Relaxed point defects in Ni5Pt2 (C2/m)

Each is one defect in a periodic cell, named by the atoms that it adds and removes. Nearby atoms may have rearranged, and its site needn't be the most stable one. Unless it was free, the lattice is the bulk crystal's, which may come from another functional.

One Ni vacancy (Ni44Pt18, net moment 41 μB), relaxed in r2SCAN:
62
Lattice="-4.8998 -5.5154 5.6974 -4.8998 5.5154 5.6974 -7.1927 3.6769 -5.6925" pbc="T T T"
Ni -6.467 3.677 -3.256
Ni -4.773 1.844 -2.45
Ni -8.788 3.679 -2.441
Ni -7.228 1.838 -1.692
Pt -5.596 0.005 -0.882
Pt -9.631 1.832 -0.878
Pt -5.591 3.673 -0.874
Pt -9.631 5.521 -0.878
Ni -8.07 -0.007 0.008
Ni -12.093 1.821 0.01
Ni -4.021 1.831 0
Ni -8.064 3.676 0.002
Pt -10.562 -0.034 0.87
Pt -2.442 0 0.881
Pt -6.503 1.839 0.892
Pt -10.536 3.679 0.885
Pt -10.563 7.388 0.867
Ni -8.914 -1.841 1.688
Ni -12.929 -0.014 1.703
Ni -4.861 0 1.691
Ni -8.918 1.822 1.698
Ni -12.934 3.679 1.705
Ni -4.868 3.676 1.691
Ni -8.914 5.533 1.699
Ni -12.931 7.366 1.698
Ni -3.299 -1.834 2.439
Ni -7.322 -0.005 2.444
Ni -11.363 1.827 2.443
Ni -3.3 1.836 2.44
Ni -7.342 3.688 2.446
Ni -11.369 5.526 2.442
Ni -5.623 -1.849 3.26
Ni -9.651 -0.011 3.256
Ni -13.692 1.841 3.262
Ni -5.629 1.85 3.26
Ni -9.67 3.682 3.258
Ni -13.694 5.511 3.263
Ni -4.061 -3.69 4.004
Ni -8.078 -1.856 4.003
Ni -12.124 0.001 4.011
Ni -4.059 -0.002 3.997
Ni -8.074 1.855 4.004
Ni -12.132 3.677 4.012
Ni -4.064 3.691 3.999
Ni -8.078 5.518 4.014
Pt -6.429 -3.711 4.835
Pt -6.457 -0.002 4.817
Pt -10.49 1.838 4.81
Pt -14.551 3.677 4.821
Pt -6.431 3.711 4.833
Ni -8.929 0.001 5.7
Ni -12.971 1.846 5.703
Ni -4.9 1.856 5.692
Ni -8.922 3.684 5.694
Pt -7.361 -1.845 6.581
Pt -11.401 0.004 6.576
Pt -7.362 1.844 6.581
Pt -11.396 3.672 6.584
Ni -9.764 1.839 7.394
Ni -8.204 -0.002 8.143
Ni -12.22 1.833 8.152
Ni -10.526 0 8.958
